Relaxed structures from a DFT study of these cases:
- an N dangling bond (backed by two Ga and one Al) with O in place of the N near the interface of Al2O3 on Al0.25Ga0.75N(0001)
- an N dangling bond (backed by two Ga and one Al) near the interface of Al2O3 on Al0.25Ga0.75N(0001)

They can include metastable forms and reference structures, such as a clean host or a free molecule. Learned potentials proposed many of the starting structures, and made any amorphous part.

A periodic cell (Al71Ga56H3N74O80), relaxed in HSE06:
284
Lattice="11.4785 0 0 -0.4415 11.47 0 -0.3357 -0.4538 23.5157" pbc="T T T"
N 3.483 0.89 0.021
N 5.569 3.182 0.052
N 2.521 4.019 0.121
N 10.954 4.811 0.121
N 7.83 5.499 0.079
N 0.805 10.074 0.069
N 0.354 1.681 0.205
N 8.721 2.401 0.161
N 4.678 6.297 0.212
N 6.913 8.593 0.193
N 6.525 0.16 0.325
N 10.047 7.839 0.33
N 3.924 9.317 0.261
N 9.111 10.921 0.331
O 1.739 7.085 0.45
Al 5.167 1.46 0.733
Ga 2.178 2.187 0.727
Ga 7.341 3.72 0.693
Ga 10.474 3.01 0.756
Ga 4.314 4.467 0.774
Ga 1.215 5.254 0.82
Ga 9.56 6.001 0.814
Ga 6.518 6.767 0.785
Ga 2.562 10.628 0.766
Ga 10.954 11.336 0.81
Al 8.277 0.717 0.884
Al 3.441 7.567 0.858
Ga 0.349 8.355 0.863
Ga 8.662 9.092 0.901
Al 5.65 9.83 0.867
N 5.164 1.395 2.678
N 2.147 2.172 2.703
N 10.509 2.972 2.708
N 7.39 3.727 2.693
N 4.308 4.493 2.734
N 6.514 6.799 2.74
N 2.544 10.671 2.727
N 8.235 0.683 2.763
N 1.231 5.298 2.768
N 9.604 6.014 2.769
N 3.4 7.566 2.75
N 0.382 8.312 2.802
N 8.717 9.09 2.817
N 5.652 9.892 2.752
N 10.942 11.372 2.753
Al 6.495 0.184 3.34
Al 3.436 0.933 3.34
Ga 5.631 3.195 3.323
Ga 0.359 1.699 3.356
Ga 8.728 2.476 3.355
Ga 2.544 3.976 3.353
Ga 10.94 4.747 3.387
Ga 7.823 5.503 3.36
Ga 4.746 6.287 3.359
Al 1.677 7.047 3.365
Ga 10.06 7.807 3.389
Ga 6.945 8.579 3.407
Ga 3.862 9.368 3.354
Ga 0.802 10.119 3.404
Ga 9.157 10.89 3.394
N 6.517 0.179 5.242
N 3.399 0.899 5.258
N 0.308 1.722 5.314
N 8.779 2.477 5.315
N 5.64 3.214 5.282
N 2.54 3.977 5.303
N 10.922 4.707 5.345
N 7.806 5.544 5.314
N 4.791 6.315 5.317
N 1.66 7.036 5.271
N 10.03 7.838 5.338
N 3.835 9.39 5.305
N 0.821 10.129 5.348
N 9.168 10.839 5.347
N 6.984 8.563 5.358
Ga 8.282 0.681 5.925
Ga 5.171 1.43 5.902
Ga 2.092 2.193 5.948
Al 10.5 2.958 5.948
Ga 7.411 3.734 5.918
Ga 4.316 4.507 5.894
Ga 1.219 5.256 5.95
Ga 9.599 6.026 5.924
Al 6.526 6.806 5.913
Ga 3.423 7.582 5.915
Ga 0.345 8.327 5.936
Al 8.73 9.086 5.933
Ga 5.628 9.87 5.916
Al 2.547 10.633 5.927
Ga 11.385 -0.08 5.964
N 4.269 4.496 7.835
N 6.532 6.808 7.8
N 8.752 9.1 7.829
N 2.565 10.609 7.828
N -0.059 -0.05 7.922
N 8.283 0.707 7.885
N 5.158 1.446 7.853
N 2.056 2.228 7.925
N 10.497 2.906 7.86
N 7.436 3.701 7.871
N 1.25 5.228 7.927
N 9.617 6.013 7.866
N 3.431 7.623 7.869
N 0.347 8.316 7.886
N 5.584 9.877 7.863
Ga 5.626 3.236 8.44
Ga 4.757 6.3 8.415
Ga 6.96 8.62 8.439
Ga 6.5 0.193 8.502
Ga 3.394 0.923 8.511
Al 0.329 1.69 8.544
Al 8.748 2.45 8.46
Al 2.571 3.971 8.48
Ga 10.906 4.719 8.505
Ga 7.84 5.524 8.469
Ga 1.678 7.054 8.507
Ga 10.057 7.794 8.505
Al 3.855 9.38 8.468
Ga 0.808 10.095 8.536
Ga 9.193 10.887 8.501
N 8.776 2.472 10.343
N 4.769 6.279 10.335
N 5.603 3.271 10.376
N 2.652 3.981 10.391
N 7.811 5.538 10.417
N 6.939 8.7 10.374
N 3.854 9.416 10.366
N 9.215 10.885 10.448
N 6.461 0.208 10.464
N 3.367 0.893 10.481
N 0.303 1.683 10.496
N 10.876 4.7 10.476
N 1.694 7.03 10.481
N 10.062 7.761 10.453
N 0.85 10.045 10.502
Ga 7.404 3.717 10.917
Ga 1.234 5.201 10.891
Ga 5.123 1.515 11.027
Al 10.457 2.934 11.043
Al 4.384 4.562 10.986
Ga 6.504 6.868 10.96
Ga 3.496 7.599 10.971
Ga 8.748 9.108 11.001
Al 5.594 9.909 10.988
Ga 8.282 0.69 11.056
Ga 2.084 2.232 11.067
Ga 0.34 8.255 11.145
Al 2.554 10.602 11.11
Ga -0.058 -0.183 11.184
Ga 9.538 6.011 11.171
H 8.321 0.72 12.595
O 7.335 3.365 12.749
O 1.158 4.991 12.72
O 6.608 7.351 12.723
O 5.334 9.909 12.728
O 4.739 2.02 12.846
O 4.738 4.76 12.752
O 3.885 7.482 12.772
O 9.077 8.958 12.822
O 10.405 2.977 12.868
O 2.593 10.786 12.907
O 1.878 2.429 12.99
O 9.007 6.111 13.006
O 0.24 7.872 13.048
O -0.237 10.727 12.99
Al 5.692 3.38 13.628
Al 8.166 7.647 13.557
Al 8.757 2.847 13.749
Al 0.511 3.564 13.668
Al 5.33 8.295 13.694
Al 4 6.042 13.795
Al 0.839 6.37 13.787
Al 4.167 10.735 13.835
Al 10.583 9.192 13.946
Al 3.327 2.158 13.983
Al 1.143 11.15 14.19
O 8.698 1.277 14.623
O -0.364 5.349 14.594
O 2.416 6.169 14.646
O 5.552 0.399 14.816
O 4.157 3.521 14.847
Al 9.335 5.703 14.795
O 6.976 8.561 14.753
O 5.112 6.78 14.911
O 4.252 9.306 14.868
O 3.109 0.682 14.992
O 9.6 7.598 14.988
O 0.449 0.795 15.07
O 6.7 2.908 15.082
O 9.027 3.953 15.05
O 0.751 9.644 15.123
O 9.486 10.193 15.115
Al 10.175 0.445 15.261
Al 7.053 1.081 15.434
O 0.846 3.349 15.401
O 7.527 5.85 15.534
Al 8.018 9.539 15.839
Al 6.518 7.239 16.006
Al 7.506 4.136 16.182
Al -0.115 4.739 16.328
Al 4.523 0.75 16.355
Al 2.363 6.347 16.417
O 7.28 11.006 16.406
Al 0.554 1.929 16.559
Al 4.356 3.854 16.589
Al 4.035 9.028 16.557
O 2.52 8.098 16.729
O 10.315 1.285 16.781
O 9.752 5.686 16.817
Al 0.992 9.103 16.773
O 0.745 6.143 16.856
Al 9.65 7.467 16.91
O 6.16 1.33 17.034
O 7.993 8.171 16.979
O 3.823 2.259 17.138
O 5.934 4.41 17.231
O 5.316 7.946 17.221
O 3.271 5.108 17.286
O 10.808 8.774 17.302
O 3.956 10.659 17.3
O -0.202 3.411 17.554
O 8.494 3.703 17.669
Al 7.169 0.28 17.928
O 1.513 1.326 18.004
Al 9.614 2.384 17.953
O 1.563 9.802 18.362
O 8.49 1.101 18.648
Al 9.083 5.243 18.561
Al 3.26 2.232 18.814
O 9.726 7.108 18.86
Al 5.066 7.584 18.942
Al 10.28 9.21 18.974
Al 1.519 -0.088 19.105
Al 5.886 4.546 19.05
O 5.903 10.706 19.09
O 2.102 3.59 19.217
Al 2.924 5.221 19.244
O 8.683 10.015 19.226
Al 4.083 10.568 19.217
O -0.636 10.924 19.183
Al 0.275 3.363 19.338
O 4.648 5.921 19.296
O 3.741 8.732 19.259
O 1.681 6.563 19.35
O 3.395 0.523 19.477
O 10.552 2.063 19.483
O 4.784 3.195 19.535
O 10.643 4.84 19.5
Al 1.942 8.364 19.526
Al 9.843 0.392 19.569
O 7.525 5.115 19.581
Al -0.185 6.572 19.702
Al 7.105 9.604 19.732
O 6.485 8.016 19.815
O 0.111 8.427 19.958
O 1.575 -0.348 21.024
O 6.706 2.014 21.235
O 0.538 3.525 21.222
O 3.046 5.032 21.163
O 3.979 10.529 21.198
O 9.28 0.528 21.295
O 2.046 8.598 21.334
O 3.395 2.204 21.436
Al 5.213 2.863 21.419
O 5.779 4.687 21.436
Al 3.175 0.374 21.549
O 8.928 3.77 21.49
Al 7.578 5.045 21.519
O 10.792 6.285 21.455
O 7.228 9.673 21.503
O 8.005 6.843 21.616
O 4.812 7.558 21.606
O 10.017 9.194 21.633
Al 0.474 9.504 21.627
Al 2.231 3.563 21.747
Al 10.588 4.473 21.712
Al 8.323 2.042 21.779
Al 6.612 7.991 21.76
Al 4.448 5.816 21.859
Al 3.657 8.918 21.907
Al 9.62 7.457 22.017
Al 8.741 10.393 22.026
H 0.012 1.207 22.702
H 6.217 -0.314 22.816

A periodic cell (Al71Ga56H3N74O80, charge +1, net moment 1 μB), relaxed in HSE06:
284
Lattice="11.4785 0 0 -0.4415 11.47 0 -0.3357 -0.4538 23.5157" pbc="T T T"
N 3.484 0.896 0.014
N 5.571 3.185 0.047
N 2.525 4.017 0.113
N 10.96 4.809 0.125
N 7.837 5.5 0.084
N 0.803 10.078 0.066
N 0.355 1.683 0.208
N 8.726 2.403 0.17
N 4.679 6.299 0.216
N 6.913 8.595 0.194
N 6.527 0.163 0.326
N 10.051 7.841 0.331
N 3.925 9.322 0.258
N 9.111 10.922 0.331
O 1.741 7.087 0.448
Al 5.168 1.46 0.733
Ga 2.177 2.188 0.729
Ga 7.348 3.723 0.702
Ga 10.479 3.01 0.765
Ga 4.314 4.471 0.777
Ga 1.222 5.256 0.821
Ga 9.567 6.004 0.819
Ga 6.522 6.769 0.789
Ga 2.561 10.631 0.764
Ga 10.953 11.338 0.813
Al 8.278 0.719 0.89
Al 3.442 7.571 0.859
Ga 0.352 8.358 0.864
Ga 8.664 9.093 0.903
Al 5.65 9.832 0.868
N 5.165 1.398 2.677
N 2.148 2.174 2.703
N 10.511 2.974 2.715
N 7.392 3.728 2.698
N 4.31 4.494 2.734
N 6.517 6.801 2.743
N 2.546 10.674 2.725
N 8.236 0.685 2.768
N 1.235 5.299 2.768
N 9.607 6.016 2.773
N 3.402 7.57 2.751
N 0.384 8.316 2.803
N 8.719 9.093 2.82
N 5.653 9.895 2.754
N 10.943 11.374 2.756
Al 6.497 0.186 3.342
Al 3.437 0.935 3.34
Ga 5.632 3.196 3.326
Ga 0.36 1.701 3.358
Ga 8.73 2.478 3.359
Ga 2.546 3.977 3.353
Ga 10.944 4.749 3.389
Ga 7.825 5.506 3.362
Ga 4.748 6.289 3.358
Al 1.68 7.05 3.365
Ga 10.062 7.81 3.389
Ga 6.946 8.582 3.408
Ga 3.864 9.372 3.355
Ga 0.804 10.122 3.404
Ga 9.158 10.891 3.397
N 6.519 0.182 5.248
N 3.402 0.901 5.26
N 0.309 1.724 5.319
N 8.78 2.479 5.323
N 5.642 3.216 5.287
N 2.542 3.978 5.304
N 10.924 4.709 5.349
N 7.807 5.546 5.319
N 4.792 6.317 5.317
N 1.662 7.04 5.273
N 10.031 7.842 5.34
N 3.837 9.393 5.308
N 6.985 8.566 5.362
N 0.822 10.132 5.35
N 9.169 10.842 5.353
Ga 8.283 0.683 5.926
Ga 5.173 1.431 5.902
Ga 2.094 2.195 5.946
Al 10.502 2.96 5.95
Ga 7.412 3.736 5.92
Ga 4.317 4.51 5.891
Ga 1.222 5.259 5.946
Ga 9.602 6.03 5.92
Al 6.526 6.809 5.911
Ga 3.426 7.585 5.913
Ga 0.346 8.33 5.934
Al 8.731 9.089 5.933
Ga 5.629 9.872 5.915
Al 2.548 10.636 5.927
Ga 11.386 -0.078 5.964
N 4.269 4.499 7.834
N 6.532 6.811 7.802
N 8.752 9.104 7.835
N 2.565 10.611 7.832
N -0.06 -0.048 7.929
N 8.285 0.709 7.897
N 5.16 1.447 7.861
N 2.058 2.23 7.927
N 10.497 2.908 7.868
N 7.437 3.704 7.881
N 1.252 5.231 7.926
N 9.618 6.017 7.863
N 3.435 7.627 7.871
N 0.348 8.32 7.888
N 5.586 9.882 7.87
Ga 5.621 3.24 8.435
Ga 4.757 6.301 8.413
Ga 6.96 8.621 8.436
Ga 6.501 0.195 8.5
Ga 3.394 0.924 8.509
Al 0.332 1.693 8.541
Al 8.748 2.454 8.459
Al 2.572 3.974 8.474
Ga 10.91 4.727 8.496
Ga 7.843 5.531 8.46
Ga 1.681 7.058 8.499
Ga 10.059 7.796 8.501
Al 3.857 9.382 8.467
Ga 0.809 10.098 8.534
Ga 9.195 10.888 8.497
N 4.77 6.278 10.339
N 8.774 2.478 10.364
N 5.596 3.274 10.377
N 2.651 3.984 10.388
N 7.815 5.546 10.413
N 6.94 8.701 10.375
N 3.857 9.419 10.37
N 6.465 0.211 10.486
N 3.367 0.894 10.484
N 0.305 1.685 10.499
N 10.879 4.708 10.47
N 1.697 7.036 10.476
N 10.063 7.761 10.454
N 0.85 10.048 10.508
N 9.218 10.884 10.467
Ga 7.39 3.735 10.89
Ga 1.238 5.209 10.879
Ga 8.286 0.686 11.043
Ga 5.118 1.519 11.024
Al 10.471 2.946 11.026
Al 4.376 4.564 10.99
Ga 6.504 6.87 10.953
Ga 3.497 7.6 10.964
Ga 8.747 9.098 10.999
Al 5.596 9.903 10.989
Ga 2.088 2.238 11.061
Ga 0.343 8.256 11.135
Al 2.554 10.603 11.105
Ga -0.05 -0.178 11.186
Ga 9.543 6.012 11.169
O 7.322 3.401 12.737
O 1.173 5.009 12.711
O 6.61 7.338 12.722
O 5.347 9.904 12.734
O 4.752 2.008 12.848
O 4.714 4.744 12.77
O 3.885 7.487 12.769
O 9.072 8.949 12.823
O 10.414 3.022 12.855
O 2.587 10.777 12.912
O 1.892 2.442 12.987
O 9.006 6.087 13.019
O 0.24 7.875 13.044
O -0.261 10.737 13.007
H 8.553 0.677 13.383
Al 5.687 3.369 13.633
Al 8.165 7.632 13.555
Al 8.771 2.986 13.687
Al 0.537 3.589 13.657
Al 5.337 8.283 13.692
Al 3.995 6.051 13.79
Al 0.847 6.378 13.785
Al 4.158 10.699 13.828
Al 10.585 9.16 13.943
Al 3.334 2.139 13.982
Al 1.155 11.127 14.19
O 8.723 1.16 14.253
O -0.356 5.356 14.59
O 2.42 6.163 14.65
O 6.972 8.561 14.75
O 5.489 0.389 14.817
Al 9.349 5.715 14.822
O 4.218 3.454 14.88
O 5.118 6.771 14.905
O 4.252 9.286 14.868
O 3.076 0.684 15.009
O 9.599 7.604 14.987
O 0.478 0.789 15.058
O 6.8 2.84 15.064
O 9.05 3.941 15.074
O 0.735 9.63 15.123
O 9.471 10.188 15.095
Al 10.251 0.407 15.178
O 0.859 3.36 15.384
Al 6.937 1.067 15.468
O 7.523 5.836 15.538
Al 8.004 9.549 15.832
Al 6.512 7.234 16.005
Al 7.512 4.132 16.204
Al -0.107 4.742 16.324
O 7.289 11.078 16.335
Al 4.427 0.741 16.384
Al 2.358 6.345 16.421
Al 0.532 1.944 16.523
O 10.178 1.422 16.567
Al 4.332 3.835 16.62
Al 4.023 9.012 16.559
O 2.508 8.094 16.723
O 9.749 5.694 16.804
Al 0.98 9.099 16.782
O 0.74 6.147 16.859
Al 9.643 7.475 16.921
O 7.984 8.188 16.972
O 6.093 1.307 17.053
O 3.779 2.258 17.198
O 5.932 4.374 17.226
O 5.312 7.936 17.219
O 3.263 5.106 17.288
O 10.79 8.786 17.304
O 3.926 10.64 17.296
O -0.203 3.405 17.536
O 8.489 3.715 17.68
Al 7.154 0.279 17.923
O 1.397 1.253 17.926
Al 9.608 2.39 17.92
O 1.552 9.791 18.367
O 8.502 1.085 18.597
Al 9.09 5.249 18.57
Al 3.374 2.267 18.928
O 9.718 7.102 18.853
Al 5.061 7.577 18.946
Al 10.263 9.203 18.989
Al 1.493 -0.085 19.076
Al 5.909 4.554 19.056
O 5.889 10.693 19.066
O 2.123 3.566 19.221
Al 2.918 5.223 19.248
O 8.659 10.013 19.204
Al 4.06 10.556 19.213
O -0.659 10.91 19.199
Al 0.281 3.345 19.323
O 4.652 5.908 19.284
O 3.732 8.72 19.251
O 10.544 2.051 19.441
O 1.679 6.558 19.35
O 3.375 0.524 19.451
O 10.658 4.836 19.477
Al 1.932 8.361 19.53
Al 9.829 0.389 19.57
O 4.847 3.191 19.56
O 7.535 5.125 19.585
Al -0.186 6.565 19.702
Al 7.091 9.601 19.735
O 6.481 8.011 19.814
O 0.102 8.414 19.956
O 1.567 -0.342 21.015
O 6.718 2.004 21.245
O 0.535 3.513 21.209
O 3.051 5.028 21.158
O 3.967 10.528 21.18
O 9.273 0.529 21.289
O 2.039 8.602 21.334
O 3.401 2.203 21.395
O 5.788 4.695 21.448
O 10.783 6.274 21.449
Al 3.162 0.369 21.547
Al 5.243 2.868 21.468
O 8.934 3.77 21.489
Al 7.587 5.052 21.533
O 7.218 9.678 21.501
O 8.005 6.848 21.619
O 4.807 7.558 21.601
O 10.008 9.195 21.622
Al 0.468 9.513 21.626
Al 2.229 3.561 21.741
Al 10.593 4.465 21.723
Al 8.332 2.045 21.794
Al 6.609 7.991 21.765
Al 4.449 5.817 21.867
Al 3.651 8.919 21.906
Al 9.621 7.457 22.019
Al 8.734 10.394 22.028
H 0.013 1.208 22.704
H 6.224 -0.31 22.817

A periodic cell (Al71Ga56H3N74O80, charge +2), relaxed in HSE06:
284
Lattice="11.4785 0 0 -0.4415 11.47 0 -0.3357 -0.4538 23.5157" pbc="T T T"
N 3.483 0.897 0.016
N 5.571 3.185 0.053
N 2.525 4.018 0.113
N 10.958 4.809 0.132
N 7.836 5.5 0.09
N 0.801 10.079 0.071
N 0.353 1.683 0.215
N 8.725 2.403 0.178
N 4.678 6.299 0.22
N 6.912 8.595 0.201
N 6.527 0.164 0.334
N 10.049 7.842 0.336
N 3.923 9.322 0.262
N 9.109 10.924 0.34
O 1.74 7.087 0.453
Al 5.168 1.46 0.735
Ga 2.176 2.19 0.727
Ga 7.348 3.723 0.705
Ga 10.477 3.011 0.77
Ga 4.313 4.471 0.776
Ga 1.222 5.257 0.82
Ga 9.565 6.005 0.821
Ga 6.52 6.769 0.79
Ga 2.56 10.632 0.763
Ga 10.951 11.338 0.817
Al 8.277 0.72 0.897
Al 3.441 7.571 0.859
Ga 0.351 8.359 0.864
Ga 8.662 9.094 0.907
Al 5.649 9.834 0.871
N 5.165 1.399 2.685
N 2.147 2.176 2.704
N 10.508 2.975 2.725
N 7.392 3.729 2.707
N 4.309 4.495 2.736
N 6.516 6.803 2.746
N 2.544 10.676 2.727
N 8.236 0.687 2.781
N 1.234 5.3 2.77
N 9.607 6.019 2.776
N 3.402 7.571 2.753
N 0.383 8.317 2.805
N 8.718 9.096 2.828
N 5.652 9.898 2.761
N 10.94 11.375 2.764
Al 6.496 0.188 3.346
Al 3.435 0.936 3.336
Ga 5.63 3.2 3.323
Ga 2.545 3.979 3.35
Ga 3.86 9.372 3.35
Ga 0.361 1.702 3.355
Ga 8.729 2.479 3.364
Ga 10.945 4.753 3.386
Ga 7.825 5.51 3.359
Ga 4.746 6.291 3.355
Al 1.679 7.051 3.362
Ga 10.063 7.811 3.386
Ga 6.945 8.582 3.405
Ga 0.804 10.122 3.401
Ga 9.157 10.894 3.401
N 6.52 0.186 5.266
N 3.398 0.902 5.26
N 0.311 1.726 5.321
N 8.778 2.478 5.344
N 5.639 3.221 5.288
N 2.541 3.981 5.305
N 10.924 4.714 5.349
N 7.807 5.551 5.32
N 4.791 6.32 5.318
N 1.661 7.042 5.273
N 10.032 7.844 5.342
N 3.834 9.394 5.307
N 6.984 8.567 5.364
N 0.822 10.133 5.351
N 9.166 10.847 5.373
Ga 8.282 0.686 5.93
Ga 5.163 1.44 5.889
Ga 2.095 2.2 5.941
Al 10.51 2.967 5.941
Ga 7.405 3.747 5.909
Ga 4.314 4.516 5.886
Ga 1.222 5.263 5.941
Ga 9.602 6.032 5.915
Al 6.524 6.811 5.907
Ga 3.424 7.586 5.908
Ga 0.346 8.331 5.93
Al 8.73 9.084 5.926
Ga 5.624 9.864 5.901
Al 2.548 10.637 5.923
Ga -0.084 -0.074 5.953
N 4.268 4.504 7.833
N 6.53 6.816 7.803
N 8.752 9.096 7.836
N 2.566 10.613 7.832
N -0.05 -0.045 7.929
N 5.146 1.458 7.855
N 2.056 2.235 7.927
N 10.507 2.918 7.864
N 7.43 3.718 7.877
N 1.255 5.236 7.926
N 9.618 6.019 7.864
N 3.433 7.627 7.871
N 0.348 8.323 7.889
N 5.578 9.873 7.863
N 8.283 0.713 7.971
Ga 6.444 0.181 8.447
Al 8.761 2.506 8.413
Ga 5.616 3.249 8.429
Ga 4.754 6.303 8.412
Ga 6.956 8.618 8.434
Ga 3.38 0.928 8.507
Al 0.337 1.699 8.538
Al 2.572 3.979 8.472
Ga 10.919 4.74 8.491
Ga 7.841 5.544 8.459
Ga 1.682 7.061 8.497
Ga 10.066 7.79 8.501
Al 3.848 9.377 8.466
Ga 0.816 10.095 8.534
Ga 9.233 10.854 8.458
N 4.771 6.281 10.34
N 8.783 2.502 10.355
N 5.597 3.276 10.373
N 2.654 3.987 10.387
N 7.817 5.551 10.416
N 6.939 8.711 10.373
N 3.858 9.424 10.37
N 6.455 0.214 10.487
N 3.365 0.894 10.484
N 0.306 1.688 10.498
N 10.88 4.717 10.466
N 1.697 7.043 10.475
N 10.062 7.77 10.456
N 0.844 10.053 10.511
N 9.215 10.893 10.49
Ga 8.274 0.698 10.552
Ga 7.377 3.753 10.896
Ga 1.243 5.217 10.878
Ga 5.102 1.534 11.027
Al 10.492 2.962 11.027
Al 4.376 4.569 10.994
Ga 6.501 6.874 10.959
Ga 3.497 7.602 10.967
Ga 8.74 9.087 11.008
Al 5.589 9.894 10.998
Ga 2.091 2.246 11.068
Ga 0.344 8.258 11.142
Al 2.552 10.603 11.109
Ga -0.031 -0.164 11.2
Ga 9.545 6.018 11.176
O 7.326 3.337 12.722
O 1.18 5.014 12.705
O 6.616 7.357 12.722
O 5.354 9.928 12.742
O 4.749 1.994 12.849
O 10.415 3.021 12.845
O 4.732 4.736 12.773
O 3.898 7.492 12.766
O 9.062 8.968 12.83
O 2.579 10.77 12.912
O 1.893 2.446 12.989
O 9.003 6.091 13.017
O 0.238 7.873 13.044
O -0.274 10.749 13.015
H 8.629 0.459 13.479
Al 5.69 3.346 13.639
Al 8.168 7.638 13.567
Al 8.778 2.97 13.685
Al 0.536 3.606 13.664
Al 5.341 8.293 13.702
Al 4.01 6.054 13.788
Al 0.855 6.379 13.788
Al 4.145 10.706 13.84
Al 3.328 2.133 13.99
Al 10.586 9.148 13.963
O 8.793 1.118 14.164
Al 1.155 11.118 14.197
O -0.352 5.337 14.573
O 2.433 6.159 14.641
O 5.473 0.393 14.833
Al 9.355 5.71 14.821
O 6.974 8.572 14.756
O 4.239 3.431 14.885
O 5.128 6.777 14.902
O 4.253 9.289 14.871
O 3.073 0.668 15.006
O 9.608 7.605 14.979
O 0.496 0.784 15.075
O 6.838 2.807 15.06
O 9.053 3.933 15.062
O 0.72 9.618 15.121
O 9.459 10.191 15.1
Al 10.281 0.399 15.195
O 0.874 3.36 15.385
Al 6.89 1.065 15.525
O 7.527 5.833 15.528
Al 7.995 9.557 15.852
Al 6.517 7.233 16.01
Al 7.522 4.131 16.205
Al -0.099 4.745 16.324
O 7.285 11.1 16.341
Al 4.394 0.736 16.408
Al 2.365 6.349 16.414
O 10.17 1.445 16.549
Al 0.541 1.952 16.53
Al 4.326 3.831 16.627
Al 4.025 9.01 16.564
O 2.511 8.097 16.715
O 9.753 5.69 16.788
O 0.736 6.172 16.822
Al 0.976 9.088 16.785
Al 9.648 7.47 16.926
O 7.985 8.182 16.969
O 6.062 1.303 17.092
O 3.757 2.26 17.205
O 5.935 4.365 17.216
O 5.315 7.935 17.221
O 3.257 5.105 17.283
O 10.782 8.792 17.304
O 3.917 10.633 17.304
O -0.192 3.41 17.537
O 8.494 3.718 17.677
O 1.389 1.242 17.924
Al 9.613 2.394 17.922
Al 7.148 0.285 17.953
O 1.545 9.784 18.368
O 8.506 1.091 18.598
Al 9.09 5.249 18.575
O 9.716 7.092 18.844
Al 3.381 2.268 18.948
Al 5.061 7.575 18.95
Al 10.262 9.209 18.99
Al 1.492 -0.089 19.079
Al 5.912 4.553 19.053
O 5.887 10.685 19.076
O 2.125 3.565 19.226
O 8.654 10.014 19.196
Al 4.057 10.549 19.224
O -0.661 10.911 19.205
Al 0.283 3.349 19.33
Al 2.916 5.225 19.252
O 4.653 5.903 19.277
O 1.671 6.555 19.341
O 3.728 8.714 19.253
O 10.548 2.053 19.439
O 3.374 0.521 19.451
O 10.658 4.835 19.474
Al 1.927 8.357 19.534
Al 9.831 0.394 19.577
O 4.856 3.189 19.559
O 7.535 5.123 19.584
Al -0.191 6.563 19.708
Al 7.093 9.595 19.741
O 6.481 8.006 19.818
O 0.095 8.41 19.958
O 1.566 -0.345 21.017
O 6.718 1.998 21.249
O 0.534 3.515 21.213
O 3.051 5.032 21.158
O 3.962 10.525 21.182
O 9.273 0.53 21.294
O 2.034 8.598 21.337
O 3.402 2.204 21.389
Al 3.16 0.368 21.55
Al 5.246 2.867 21.472
O 8.933 3.769 21.494
O 5.788 4.694 21.451
Al 7.586 5.051 21.536
O 10.777 6.271 21.452
O 7.221 9.675 21.506
O 8.003 6.847 21.624
O 4.806 7.557 21.604
O 10.006 9.197 21.626
Al 0.465 9.513 21.629
Al 2.229 3.563 21.741
Al 10.591 4.463 21.731
Al 8.33 2.044 21.801
Al 6.608 7.99 21.77
Al 4.449 5.816 21.871
Al 3.647 8.915 21.909
Al 9.618 7.457 22.024
Al 8.733 10.395 22.035
H 0.008 1.209 22.711
H 6.227 -0.309 22.825
